Relaxed point defects in NaS2Y2P (P-3m1)

Each is one defect in a periodic cell, named by the atoms that it adds and removes. Nearby atoms may have rearranged, and its site needn't be the most stable one. Unless it was free, the lattice is the bulk crystal's, which may come from another functional.

One S vacancy (Na10P10S19Y20, net moment 1 μB), relaxed in r2SCAN:
59
Lattice="9.991 -3.461 0 5.9946 3.461 -9.9019 -1.9982 3.461 19.8039" pbc="T T T"
S 7.985 2.347 -8.11
Y 9.982 1.144 -6.617
Y 13.91 1.108 -6.527
P 5.995 3.469 -4.959
P 7.993 -0.001 -4.949
P 11.978 -0.002 -4.938
Y 9.982 -1.159 -3.279
Y 3.994 2.305 -3.283
Y 7.992 2.305 -3.278
Y 11.995 2.308 -3.268
S 9.99 1.141 -1.764
S 1.987 1.158 -1.768
S 5.981 1.164 -1.786
S 14.001 1.158 -1.789
Na 7.893 0.057 -0.059
Na 12.093 0.056 -0.06
Na 3.992 -0.003 0.003
Na 6 3.469 0.002
S 6.032 -1.162 1.796
S 3.965 2.294 1.796
S 8.018 2.279 1.793
S 11.961 2.277 1.795
Y 6.011 1.152 3.295
Y 3.99 4.608 3.297
Y 2.076 1.109 3.375
Y 9.991 1.243 3.375
P 7.996 -0.005 4.944
P 11.984 -0.002 4.942
P 4.004 -0.01 4.963
P 5.996 3.459 4.95
P 9.991 3.469 4.965
Y 9.998 -1.151 6.607
Y 4.003 2.306 6.623
Y 7.988 2.31 6.629
Y 11.994 2.309 6.626
S 5.996 1.149 8.12
S 1.999 1.15 8.114
S 9.994 1.154 8.115
S 3.996 4.601 8.11
S 7.991 4.619 8.116
Na 3.995 6.804 9.841
Na 3.995 0.007 9.906
Na 7.997 0.003 9.902
Na 1.993 3.455 9.903
Na 5.995 3.457 9.904
Na 9.988 3.457 9.902
S -0.004 2.304 11.689
S 3.995 2.315 11.696
S 7.99 2.307 11.688
S 12 2.346 11.697
Y 9.984 1.14 13.19
Y 1.99 1.164 13.19
Y 5.997 1.162 13.19
Y 3.993 4.621 13.198
P 7.992 0.003 14.854
P 1.998 3.462 14.855
Y 0.003 2.307 16.512
Y 3.994 2.316 16.522
S 5.998 1.159 18.043
